Relaxed crystal structures

K2AuH2 (I4/mmm), relaxed in r2SCAN+rVV10:
{"group": "I4/mmm", "cell": {"a": 3.923, "c": 17.516}, "sites": [["K", "4e", 0, 0, 0.3814], ["Au", "2a", 0, 0, 0], ["H", "4e", 0, 0, 0.094]]}

K2H (P-3m1), relaxed in r2SCAN+rVV10:
{"group": "P-3m1", "cell": {"a": 4.129, "c": 7.414}, "sites": [["K", "2d", "1/3", "2/3", 0.2215], ["H", "1a", 0, 0, 0]]}

K3H (P-3m1), relaxed in r2SCAN+rVV10:
{"group": "P-3m1", "cell": {"a": 4.265, "c": 11.431}, "sites": [["K", "2d", "1/3", "2/3", 0.1422], ["K", "1b", 0, 0, 0.5], ["H", "1a", 0, 0, 0]]}

K4H (P-3m1), relaxed in r2SCAN+rVV10:
{"group": "P-3m1", "cell": {"a": 4.355, "c": 15.419}, "sites": [["K", "2d", "1/3", "2/3", 0.1047], ["K", "2d", "1/3", "2/3", 0.6313], ["H", "1a", 0, 0, 0]]}

K3H (P-3m1), relaxed in r2SCAN+rVV10:
{"group": "P-3m1", "cell": {"a": 4.314, "c": 22.488}, "sites": [["K", "1a", 0, 0, 0], ["K", "2d", "1/3", "2/3", 0.86], ["K", "2d", "1/3", "2/3", 0.3207], ["K", "1b", 0, 0, 0.5], ["H", "2d", "1/3", "2/3", 0.0686]]}

K5BaH2 (P-3m1), relaxed in r2SCAN+rVV10:
{"group": "P-3m1", "cell": {"a": 4.424, "c": 22.452}, "sites": [["Ba", "1a", 0, 0, 0], ["K", "2d", "1/3", "2/3", 0.8484], ["K", "2d", "1/3", "2/3", 0.3234], ["K", "1b", 0, 0, 0.5], ["H", "2d", "1/3", "2/3", 0.0496]]}

K3BH4 (P3m1), relaxed in r2SCAN+rVV10:
{"group": "P3m1", "cell": {"a": 4.617, "c": 11.953}, "sites": [["K", "1b", "1/3", "2/3", 0.1667], ["K", "1c", "2/3", "1/3", 0.8397], ["K", "1a", 0, 0, 0.5031], ["B", "1a", 0, 0, 0.0042], ["H", "1a", 0, 0, 0.1069], ["H", "3d", 0.1444, 0.8556, 0.9703]]}

K5H2 (R-3m), relaxed in r2SCAN+rVV10:
{"group": "R-3m", "cell": {"a": 4.258, "c": 55.569}, "sites": [["K", "3a", 0, 0, 0], ["K", "6c", 0, 0, 0.3904], ["K", "6c", 0, 0, 0.2033], ["H", "6c", 0, 0, 0.3053]]}

K3H (P-3m1), relaxed in r2SCAN+rVV10:
{"group": "P-3m1", "cell": {"a": 4.332, "c": 33.514}, "sites": [["K", "2d", "1/3", "2/3", 0.0452], ["K", "2c", 0, 0, 0.1386], ["K", "2d", "1/3", "2/3", 0.7404], ["K", "2d", "1/3", "2/3", 0.3802], ["K", "1b", 0, 0, 0.5], ["H", "1a", 0, 0, 0], ["H", "2d", "1/3", "2/3", 0.9091]]}

K3H (Cmcm), relaxed in r2SCAN+rVV10:
{"group": "Cmcm", "cell": {"a": 5.451, "b": 54.369, "c": 5.426}, "sites": [["H", "4c", 0, 0.0315, 0.25], ["H", "4c", 0, 0.479, 0.25], ["K", "4c", 0, 0.5284, 0.25], ["K", "4c", 0, 0.9747, 0.25], ["K", "4c", 0, 0.086, 0.25], ["K", "4c", 0, 0.3679, 0.25], ["K", "4c", 0, 0.1791, 0.25], ["K", "4c", 0, 0.2737, 0.25]]}
